Relaxed structures: AlP0.8125Sb0.1875/AlP on AlP0.8125Sb0.1875(001)

Each layer is strained to the substrate's lattice, and an alloy is one quasirandom cell.

A superlattice of the two layers (Al48P44Sb4), relaxed in r2SCAN:
96
Lattice="7.9125 0 0 0 7.9125 0 0 0 32.7206" pbc="T T T"
Al 0 0.036 0.721
Al 0 3.921 0.721
Al 3.956 0.003 0.756
Al 3.956 3.953 0.756
P 1.962 0.032 2.075
P 5.951 0.032 2.075
P 1.962 3.924 2.075
P 5.951 3.924 2.075
Al 1.855 5.934 3.347
Al 6.057 5.934 3.347
Al 1.984 1.978 3.477
Al 5.929 1.978 3.477
P 0 1.978 4.798
P 0 5.934 4.796
P 3.956 1.978 4.868
Sb 3.956 5.934 4.861
Al 0 0.008 6.138
Al 0 3.949 6.138
Al 3.956 0.133 6.356
Al 3.956 3.823 6.356
P 1.898 0.022 7.582
P 6.014 0.022 7.582
P 1.898 3.935 7.582
P 6.014 3.935 7.582
Al 1.812 1.978 8.937
Al 6.101 1.978 8.937
Al 1.833 5.934 8.911
Al 6.079 5.934 8.911
P 0 1.978 10.424
Sb 3.956 1.978 10.419
P 0 5.934 10.418
Sb 3.956 5.934 10.418
Al 0 0.02 11.777
Al 0 3.936 11.777
Al 3.956 3.958 12.078
Al 3.956 7.91 12.078
P 1.888 0.025 13.258
P 6.025 0.025 13.258
P 1.888 3.931 13.258
P 6.025 3.931 13.258
Al 1.8 5.934 14.543
Al 6.112 5.934 14.543
Al 1.93 1.978 14.653
Al 5.983 1.978 14.653
P 0 1.978 16.047
P 3.956 1.978 15.969
Sb 3.956 5.934 15.975
P 0 5.934 16.06
Al 0 0.011 17.393
Al 0 3.945 17.393
Al 3.956 0.141 17.465
Al 3.956 3.815 17.465
P 1.961 0.028 18.766
P 5.952 0.028 18.766
P 1.961 3.928 18.766
P 5.952 3.928 18.766
Al 1.952 1.978 20.13
Al 5.961 1.978 20.13
Al 1.984 5.934 20.076
Al 5.929 5.934 20.076
P 3.956 1.978 21.434
P 0 5.934 21.416
P 3.956 5.934 21.421
P 0 1.978 21.481
Al 0 3.97 22.78
Al 3.956 3.959 22.767
Al 0 7.899 22.78
Al 3.956 7.91 22.767
P 1.981 3.961 24.109
P 5.932 3.961 24.109
P 1.981 7.908 24.109
P 5.932 7.908 24.109
Al 1.978 1.978 25.442
Al 5.934 1.978 25.442
Al 1.98 5.934 25.448
Al 5.932 5.934 25.448
P 0 1.978 26.782
P 3.956 1.978 26.78
P 0 5.934 26.782
P 3.956 5.934 26.78
Al 0 3.957 28.12
Al 3.956 3.96 28.114
Al 0 7.912 28.12
Al 3.956 7.909 28.114
P 1.982 3.962 29.452
P 5.931 3.962 29.452
P 1.982 7.907 29.452
P 5.931 7.907 29.452
Al 1.991 1.978 30.776
Al 5.922 1.978 30.776
Al 1.979 5.934 30.8
Al 5.934 5.934 30.8
P 0 1.978 32.079
P 3.956 1.978 32.132
P 0 5.934 32.144
P 3.956 5.934 32.143
